Relaxed point defects in CuNi2O4 (P-1)

Each is one defect in a periodic cell, named by the atoms that it adds and removes. Nearby atoms may have rearranged, and its site needn't be the most stable one. Unless it was free, the lattice is the bulk crystal's, which may come from another functional.

One O vacancy (Cu11Ni22O43, net moment 13 μB), relaxed in r2SCAN:
76
Lattice="-8.3241 0.9136 4.6523 4.7812 -8.741 0.4292 2.7229 -0.9702 9.8486" pbc="T T T"
Cu -0.012 -0.012 0.019
O 1.057 -1.744 1.528
O -1.234 -0.333 1.484
O 0.967 -4.789 1.592
O 3.559 -6.172 1.812
Ni -2.958 -0.299 2.3
Ni 1.881 -3.156 2.522
Ni 1.841 -6.105 2.638
Ni -0.527 -1.685 2.585
Ni -0.552 -4.627 2.704
Ni 4.265 -7.503 2.94
O -2.24 -1.648 3.401
O -4.501 -0.175 3.429
O -2.258 -4.554 3.514
O 2.565 -4.512 3.647
O 0.348 -2.998 3.628
O 2.538 -7.45 3.763
O 0.317 -5.935 3.788
O 5.146 -8.798 3.997
Cu -3.473 -1.992 4.886
Cu -3.519 -4.899 4.991
Cu 1.315 -1.91 4.974
Cu 1.321 -4.858 5.112
Cu 1.308 -7.795 5.2
O -2.5 -0.877 6.218
O -2.537 -3.818 6.324
O -4.744 -2.332 6.347
O -2.52 -6.755 6.447
O 0.053 -2.226 6.398
O 2.3 -3.855 6.504
O 0.07 -8.155 6.644
O 2.344 -6.633 6.638
O 0.127 -5.159 6.658
O 4.915 -8.064 6.81
Ni -1.619 -2.208 7.26
Ni -1.647 -5.145 7.384
Ni -4.012 -0.735 7.36
Ni -1.648 -8.067 7.501
Ni 3.194 -5.14 7.507
Ni -4.044 -3.664 7.475
Ni 0.812 -0.72 7.469
Ni 3.205 -8.024 7.629
Ni 0.786 -3.62 7.622
Ni 0.783 -6.585 7.683
O -5.709 -0.641 8.209
O -0.887 -0.64 8.304
O -0.931 -3.56 8.401
O -3.129 -2.055 8.398
O -0.932 -6.556 8.482
O -3.17 -4.977 8.524
O 3.823 -3.679 8.498
O 1.653 -2.085 8.494
O 3.923 -6.436 8.663
O 1.678 -7.861 8.752
Cu -2.135 -1.016 9.774
Cu -2.132 -3.92 9.877
Cu -2.161 -6.846 9.992
Cu 2.682 -3.921 9.951
Cu 2.686 -6.806 10.093
O -5.996 0.035 10.993
O -1.086 -2.873 11.179
O -3.388 -1.406 11.229
O -1.117 -5.806 11.306
O -3.329 -4.289 11.33
O 1.494 -4.265 11.366
O 3.652 -8.695 11.553
O 1.443 -7.195 11.551
Ni -5.112 -1.315 12.028
Ni -0.234 -4.192 12.224
Ni -0.275 -7.124 12.364
Ni -2.653 -2.723 12.363
Ni -2.662 -5.613 12.468
Ni 2.129 -8.54 12.678
O -1.746 -4.041 13.385
O 0.399 -8.487 13.485
O -1.797 -6.937 13.503
